Relaxed structures: P-421m BaTe3(101) on R-3m RbPrSe2(0001)

1 cell of BaTe3(101) on 4 of RbPrSe2(0001), with [010] along [1-100]; the film is strained by −4.0% and −4.9% in the plane and +3.7% along its normal. The learned potential PET-MAD placed the film on the substrate, for up to three pairs of terminations. DFT then relaxed up to 6 Å on each side of the interface, with the rest of the substrate held and the rest of the film rigid, and the same atoms of each slab alone.

The interface (12 Ba, 12 Pr, 12 Rb, 24 Se and 36 Te atoms), relaxed in r2SCAN+rVV10:
96
Lattice="-6.5667 -3.7913 0 4.3778 -7.5826 0 0 0 64" pbc="T T F"
Rb -0.029 -7.602 7.765
Rb -2.218 -3.811 7.765
Se -2.192 -8.848 9.824
Se 2.183 -8.848 9.789
Se -4.381 -5.056 9.824
Se -0.006 -5.057 9.789
Pr 2.205 -6.309 11.423
Pr 0.016 -2.518 11.423
Pr -0.021 -10.121 11.454
Pr -2.21 -6.33 11.454
Se 0 -7.583 13.081
Se -2.189 -3.791 13.081
Se 2.189 -3.791 13.081
Se 0 0 13.081
Rb -2.189 -8.846 15.42
Rb -4.378 -5.055 15.42
Rb 0 -5.055 15.42
Rb -2.189 -1.264 15.42
Se -2.189 -6.319 17.758
Se 2.189 -6.319 17.758
Se -4.378 -2.527 17.758
Se 0 -2.528 17.758
Pr 0 -7.583 19.381
Pr -2.189 -3.791 19.381
Pr 2.189 -3.791 19.381
Pr 0 0 19.381
Se -2.189 -8.846 21.004
Se -4.378 -5.055 21.004
Se 0 -5.055 21.004
Se -2.189 -1.264 21.004
Rb -2.189 -6.319 23.342
Rb 2.189 -6.319 23.342
Rb -4.378 -2.527 23.342
Rb 0 -2.528 23.342
Se -4.373 -7.559 25.668
Se 0.007 -7.604 25.658
Se -2.173 -3.761 25.699
Se 0.005 -0.029 25.689
Pr -2.206 -8.872 27.313
Pr 2.15 -8.805 27.321
Pr 0.036 -5.09 27.258
Pr -4.35 -5.033 27.301
Se -2.171 -6.334 28.813
Se 2.209 -6.301 28.884
Se -0.016 -10.104 28.973
Se -0.022 -2.532 28.954
Rb 0.034 -7.358 30.998
Rb -2.418 -4.119 31.112
Te 0.898 -2.704 31.549
Ba -1.917 -11.134 33.289
Te 1.379 -9.246 33.837
Te -1.964 -7.566 33.984
Te 1.512 -6.144 34.249
Te -4.629 -6.965 34.422
Ba -1.301 -4.579 35.482
Te -4.23 -2.819 36.023
Te -0.657 -1.233 36.477
Ba -2.982 -9.13 37.129
Te 0.23 -7.145 37.777
Te -3.108 -5.83 38.204
Te 0.48 -4.44 38.453
Te -5.589 -4.72 38.752
Ba -2.394 -2.612 39.264
Te -0.893 -8.396 39.986
Te 2.673 -6.995 40.52
Ba -4.01 -7.394 41.245
Te -0.849 -5.327 41.751
Te -4.132 -3.993 42.054
Te -0.552 -2.653 42.465
Te -2.243 -10.515 42.764
Ba 0.952 -8.408 43.276
Te -1.924 -6.609 43.999
Te 1.641 -5.207 44.532
Ba -5.042 -5.607 45.257
Te -1.881 -3.54 45.764
Te -0.786 -9.789 46.066
Te 2.795 -8.448 46.478
Te -3.275 -8.728 46.777
Ba -0.079 -6.621 47.288
Te -2.956 -4.821 48.011
Te 0.609 -3.42 48.544
Ba -6.074 -3.819 49.269
Te -2.912 -1.752 49.776
Te -1.817 -8.002 50.079
Te 1.763 -6.661 50.49
Te -4.31 -6.957 50.79
Ba -1.085 -4.88 51.295
Te -4.007 -3.087 51.97
Te -0.471 -1.605 52.373
Ba -2.753 -9.575 53.316
Te 0.269 -7.553 54.024
Te -2.846 -6.264 54.096
Te -5.396 -5.193 54.61
Te 0.751 -4.886 54.666
Ba -2.216 -3.013 54.962
Te -0.598 -8.985 56.231

The strained slab of P-421m BaTe3(101) alone (12 Ba and 36 Te atoms), relaxed in r2SCAN+rVV10:
48
Lattice="-6.5667 -3.7913 0 4.3778 -7.5826 0 0 0 38.4" pbc="T T F"
Te 0.369 -2.979 7.274
Ba -1.834 -11.116 8.455
Te 1.28 -9.062 8.856
Te -2.078 -7.614 8.853
Te 1.567 -6.336 9.279
Te -4.594 -6.641 9.511
Ba -1.225 -4.541 10.18
Te -4.155 -2.727 11.078
Te -0.62 -1.269 11.456
Ba -2.948 -9.212 12.148
Te 0.246 -7.178 12.689
Te -3.066 -5.865 13.009
Te 0.541 -4.493 13.386
Te -5.529 -4.773 13.684
Ba -2.334 -2.666 14.196
Te -0.832 -8.449 14.919
Te 2.733 -7.048 15.452
Ba -3.95 -7.447 16.177
Te -0.788 -5.38 16.684
Te -4.071 -4.046 16.986
Te -0.491 -2.706 17.398
Te -2.183 -10.569 17.697
Ba 1.013 -8.461 18.208
Te -1.864 -6.662 18.931
Te 1.701 -5.261 19.464
Ba -4.982 -5.66 20.189
Te -1.82 -3.593 20.696
Te -0.725 -9.842 20.999
Te -1.523 -0.919 21.41
Te -3.214 -8.781 21.709
Ba -0.019 -6.674 22.22
Te -2.896 -4.874 22.943
Te 0.669 -3.473 23.476
Ba -6.013 -3.872 24.201
Te -2.852 -1.806 24.708
Te -1.757 -8.055 25.011
Te 1.823 -6.714 25.422
Te -4.25 -7.01 25.722
Ba -1.025 -4.933 26.227
Te -3.947 -3.14 26.902
Te -0.411 -1.658 27.305
Ba -2.692 -9.628 28.248
Te 0.329 -7.606 28.956
Te -2.786 -6.318 29.028
Te -5.336 -5.246 29.542
Te 0.811 -4.939 29.598
Ba -2.155 -3.066 29.894
Te -0.538 -9.039 31.163
